Relaxed structures: Ama2 Sr2GeSe4(010) on I4/mmm Ba2ZrS4(001)

2 cells of Sr2GeSe4(010) on 6 of Ba2ZrS4(001), with [100] along [010]; the film is strained by +0.0% and −3.7% in the plane and +1.7% along its normal. The learned potential PET-MAD placed the film on the substrate, for up to three pairs of terminations. DFT then relaxed up to 6 Å on each side of the interface, with the rest of the substrate held and the rest of the film rigid, and the same atoms of each slab alone.

The interface (36 Ba, 16 Ge, 72 S, 64 Se, 32 Sr and 18 Zr atoms), relaxed in r2SCAN+rVV10:
238
Lattice="9.917 0 0 0 14.8754 0 0 0 57.6" pbc="T T F"
S 4.952 4.953 6.928
S 9.911 4.953 6.928
S 4.952 9.911 6.928
S 9.911 9.911 6.928
S 4.952 14.87 6.928
S 9.911 14.87 6.928
Ba 2.486 2.478 7.362
Ba 7.445 2.478 7.362
Ba 2.486 7.436 7.362
Ba 7.445 7.436 7.362
Ba 2.486 12.395 7.362
Ba 7.445 12.395 7.362
S 0.006 2.477 9.502
S 4.965 2.477 9.502
Zr 0.003 4.956 9.466
S 2.48 4.956 9.501
Zr 4.962 4.956 9.466
S 7.439 4.956 9.501
S 0.006 7.435 9.502
S 4.965 7.435 9.502
Zr 0.003 9.915 9.466
S 2.48 9.915 9.501
Zr 4.962 9.915 9.466
S 7.439 9.915 9.501
S 0.006 12.393 9.502
S 4.965 12.393 9.502
Zr 0.003 14.873 9.466
S 2.48 14.873 9.501
Zr 4.962 14.873 9.466
S 7.439 14.873 9.501
Ba 2.479 2.479 11.737
Ba 7.438 2.479 11.737
Ba 2.479 7.438 11.737
Ba 7.438 7.438 11.737
Ba 2.479 12.396 11.737
Ba 7.438 12.396 11.737
S 0 0 12.08
S 4.958 0 12.08
S 0 4.958 12.08
S 4.958 4.958 12.08
S 0 9.917 12.08
S 4.958 9.917 12.08
S 2.479 2.479 14.804
S 7.438 2.479 14.804
S 2.479 7.438 14.804
S 7.438 7.438 14.804
S 2.479 12.396 14.804
S 7.438 12.396 14.804
Ba 0 0 15.147
Ba 4.958 0 15.147
Ba 0 4.958 15.147
Ba 4.958 4.958 15.147
Ba 0 9.917 15.147
Ba 4.958 9.917 15.147
S 2.479 0 17.383
S 7.438 0 17.383
S 0 2.479 17.383
Zr 2.479 2.479 17.383
S 4.958 2.479 17.383
Zr 7.438 2.479 17.383
S 2.479 4.958 17.383
S 7.438 4.958 17.383
S 0 7.438 17.383
Zr 2.479 7.438 17.383
S 4.958 7.438 17.383
Zr 7.438 7.438 17.383
S 2.479 9.917 17.383
S 7.438 9.917 17.383
S 0 12.396 17.383
Zr 2.479 12.396 17.383
S 4.958 12.396 17.383
Zr 7.438 12.396 17.383
Ba 0 0 19.619
Ba 4.958 0 19.619
Ba 0 4.958 19.619
Ba 4.958 4.958 19.619
Ba 0 9.917 19.619
Ba 4.958 9.917 19.619
S 2.479 2.479 19.962
S 7.438 2.479 19.962
S 2.479 7.438 19.962
S 7.438 7.438 19.962
S 2.479 12.396 19.962
S 7.438 12.396 19.962
S 0 0 22.686
S 4.958 0 22.686
S 0 4.958 22.686
S 4.958 4.958 22.686
S 0 9.917 22.686
S 4.958 9.917 22.686
Ba 2.479 2.479 23.028
Ba 7.438 2.479 23.028
Ba 2.479 7.438 23.028
Ba 7.438 7.438 23.028
Ba 2.479 12.396 23.028
Ba 7.438 12.396 23.028
S 2.483 0.015 25.24
S 4.976 2.485 25.209
Zr 0.01 4.967 25.23
S 7.439 4.979 25.211
S 4.943 7.429 25.209
S 7.444 9.882 25.172
S 0.034 12.394 25.159
S 4.946 12.389 25.234
Zr 4.953 0.013 25.285
S 7.448 0.002 25.298
S 9.902 2.462 25.333
S 2.468 4.949 25.299
Zr 4.943 4.953 25.273
Zr 4.98 9.9 25.268
Zr 0.013 14.844 25.3
S 2.482 9.888 25.408
Zr 9.895 9.947 25.397
S 0.06 7.451 25.475
Ba 7.333 2.544 27.367
Ba 2.646 12.365 27.444
Ba 7.24 12.401 27.43
Ba 7.369 7.376 27.461
Ba 2.54 2.419 27.551
Ba 2.848 7.499 27.627
S 4.936 0.065 27.797
S 9.797 4.836 27.799
S 4.964 4.971 27.781
S 5.14 9.819 27.814
S 9.654 10.295 27.924
S 0.105 14.63 27.89
Sr 9.885 12.73 30.207
Sr 0.007 5.227 30.514
Se 7.085 6.145 30.632
Se 2.539 11.122 30.566
Se 7.038 13.607 30.642
Se 2.483 3.471 30.652
Se 4.27 7.864 31.729
Sr 7.261 8.975 31.879
Se 0.565 7.813 32.004
Se 4.315 0.415 32.135
Sr 7.314 1.429 32.125
Ge 2.445 9.295 32.073
Se 0.554 0.262 32.207
Ge 2.411 1.77 32.286
Ge 7.25 5.187 32.822
Se 9.209 11.265 32.826
Ge 7.267 12.569 32.783
Se 5.446 3.77 33.039
Se 9.176 3.849 33.021
Sr 2.865 5.477 33.115
Se 5.433 11.197 33.09
Sr 2.747 12.89 33.133
Se 2.342 10.158 34.285
Se 2.301 2.811 34.416
Se 7.289 6.964 34.404
Se 7.331 14.29 34.458
Sr 9.874 1.139 35.238
Sr 4.859 1.362 35.231
Sr 9.86 8.601 35.156
Sr 4.881 8.826 35.223
Se 2.478 6.918 35.927
Se 2.478 14.356 35.927
Se 7.423 2.686 36.03
Se 7.423 10.124 36.03
Sr 7.448 5.387 37.248
Sr 7.448 12.825 37.248
Se 0.554 3.916 37.544
Se 4.38 3.947 37.534
Se 0.554 11.354 37.544
Se 4.38 11.384 37.534
Ge 2.46 5.281 37.632
Ge 2.46 12.719 37.632
Ge 7.418 1.563 38.13
Ge 7.418 9.001 38.13
Se 5.514 0.195 38.22
Se 9.338 0.23 38.228
Se 5.514 7.633 38.22
Se 9.338 7.668 38.228
Sr 2.486 1.669 38.512
Sr 2.486 9.107 38.512
Se 2.467 6.404 39.732
Se 2.467 13.841 39.732
Se 7.441 3.201 39.834
Se 7.441 10.638 39.834
Sr 4.952 4.94 40.563
Sr 9.909 4.946 40.574
Sr 4.952 12.378 40.563
Sr 9.909 12.384 40.574
Se 2.478 3.199 41.298
Se 2.478 10.637 41.298
Se 7.423 6.405 41.4
Se 7.423 13.842 41.4
Sr 7.448 1.668 42.618
Sr 7.448 9.106 42.618
Se 0.554 0.197 42.914
Se 4.38 0.228 42.904
Se 0.554 7.635 42.914
Se 4.38 7.665 42.904
Ge 2.46 1.562 43.002
Ge 2.46 9 43.002
Ge 7.418 5.282 43.501
Ge 7.418 12.72 43.501
Se 5.514 3.914 43.591
Se 9.338 3.949 43.598
Se 5.514 11.352 43.591
Se 9.338 11.387 43.598
Sr 2.486 5.388 43.883
Sr 2.486 12.825 43.883
Se 2.467 2.685 45.103
Se 2.467 10.123 45.103
Se 7.441 6.92 45.204
Se 7.441 14.357 45.204
Sr 4.905 1.111 45.919
Sr 9.808 1.397 45.915
Sr 4.905 8.549 45.919
Sr 9.808 8.835 45.915
Se 7.23 2.787 46.741
Se 2.343 6.901 46.7
Se 7.23 10.225 46.741
Se 2.343 14.339 46.7
Sr 7.808 5.449 47.97
Sr 7.808 12.886 47.97
Se 0.494 3.786 48.085
Se 0.494 11.224 48.085
Se 4.221 3.872 48.245
Se 4.221 11.31 48.245
Ge 2.288 5.202 48.378
Ge 2.288 12.639 48.378
Ge 7.377 1.847 48.928
Ge 7.377 9.285 48.928
Se 5.54 0.306 48.993
Se 9.26 0.455 49.025
Se 5.54 7.744 48.993
Se 9.26 7.892 49.025
Sr 2.325 1.471 49.096
Sr 2.325 8.909 49.096
Se 7.425 3.536 50.544
Se 2.174 6.186 50.545
Se 7.425 10.973 50.544
Se 2.174 13.624 50.545
Sr 5.011 5.309 50.696
Sr 5.011 12.747 50.696

The strained slab of Ama2 Sr2GeSe4(010) alone (16 Ge, 64 Se and 32 Sr atoms), relaxed in r2SCAN+rVV10:
112
Lattice="9.917 0 0 0 14.8754 0 0 0 33.6" pbc="T T F"
Sr 0.046 5.319 6.65
Sr 0.046 12.756 6.651
Se 2.447 3.519 6.804
Se 7.133 6.184 6.818
Se 2.447 10.957 6.805
Se 7.133 13.62 6.818
Se 4.317 0.45 8.335
Sr 7.297 1.471 8.258
Se 4.317 7.888 8.335
Sr 7.298 8.909 8.26
Se 0.582 0.302 8.387
Ge 2.431 1.844 8.448
Se 0.582 7.74 8.388
Ge 2.432 9.281 8.448
Ge 7.261 5.194 8.982
Ge 7.261 12.632 8.983
Se 9.199 3.864 9.107
Se 9.2 11.303 9.109
Se 5.458 3.779 9.267
Se 5.458 11.218 9.269
Sr 2.832 5.441 9.363
Sr 2.831 12.879 9.363
Se 2.301 2.788 10.629
Se 2.302 10.226 10.63
Se 7.324 6.898 10.666
Se 7.323 14.337 10.666
Sr 4.869 1.38 11.448
Sr 4.869 8.817 11.448
Sr 9.874 1.128 11.45
Sr 9.875 8.566 11.451
Se 2.489 6.916 12.162
Se 2.489 14.354 12.162
Se 7.434 2.684 12.265
Se 7.434 10.121 12.265
Sr 7.459 5.385 13.483
Sr 7.459 12.823 13.483
Se 0.565 3.914 13.779
Se 4.39 3.944 13.768
Se 0.565 11.351 13.779
Se 4.39 11.382 13.768
Ge 2.471 5.279 13.867
Ge 2.471 12.717 13.867
Ge 7.428 1.561 14.365
Ge 7.428 8.999 14.365
Se 5.524 0.193 14.455
Se 9.349 0.228 14.463
Se 5.524 7.631 14.455
Se 9.349 7.666 14.463
Sr 2.497 1.667 14.747
Sr 2.497 9.104 14.747
Se 2.478 6.402 15.967
Se 2.478 13.839 15.967
Se 7.451 3.199 16.069
Se 7.451 10.636 16.069
Sr 0.003 4.944 16.808
Sr 4.963 4.938 16.797
Sr 0.003 12.382 16.808
Sr 4.963 12.376 16.797
Se 2.489 3.197 17.533
Se 2.489 10.635 17.533
Se 7.434 6.402 17.635
Se 7.434 13.84 17.635
Sr 7.459 1.666 18.853
Sr 7.459 9.104 18.853
Se 0.565 0.195 19.149
Se 4.39 0.226 19.139
Se 0.565 7.633 19.149
Se 4.39 7.663 19.139
Ge 2.471 1.56 19.237
Ge 2.471 8.998 19.237
Ge 7.428 5.28 19.735
Ge 7.428 12.717 19.735
Se 5.524 3.912 19.826
Se 9.349 3.947 19.833
Se 5.524 11.349 19.826
Se 9.349 11.384 19.833
Sr 2.497 5.386 20.118
Sr 2.497 12.823 20.118
Se 2.478 2.683 21.338
Se 2.478 10.12 21.338
Se 7.451 6.917 21.439
Se 7.451 14.355 21.439
Sr 4.915 1.109 22.154
Sr 9.819 1.395 22.15
Sr 4.915 8.547 22.154
Sr 9.819 8.833 22.15
Se 2.354 6.899 22.935
Se 2.354 14.337 22.935
Se 7.241 2.785 22.976
Se 7.241 10.223 22.976
Sr 7.819 5.446 24.205
Sr 7.819 12.884 24.205
Se 0.505 3.784 24.32
Se 0.505 11.222 24.32
Se 4.231 3.87 24.48
Se 4.231 11.308 24.48
Ge 2.299 5.199 24.613
Ge 2.299 12.637 24.613
Se 5.551 0.304 25.228
Ge 7.388 1.845 25.163
Se 5.551 7.741 25.228
Ge 7.388 9.283 25.163
Se 9.271 0.452 25.26
Sr 2.336 1.469 25.33
Se 9.271 7.89 25.26
Sr 2.336 8.907 25.33
Se 7.436 3.534 26.779
Se 2.185 6.184 26.78
Se 7.436 10.971 26.779
Se 2.185 13.622 26.78
Sr 5.022 5.307 26.931
Sr 5.022 12.744 26.931
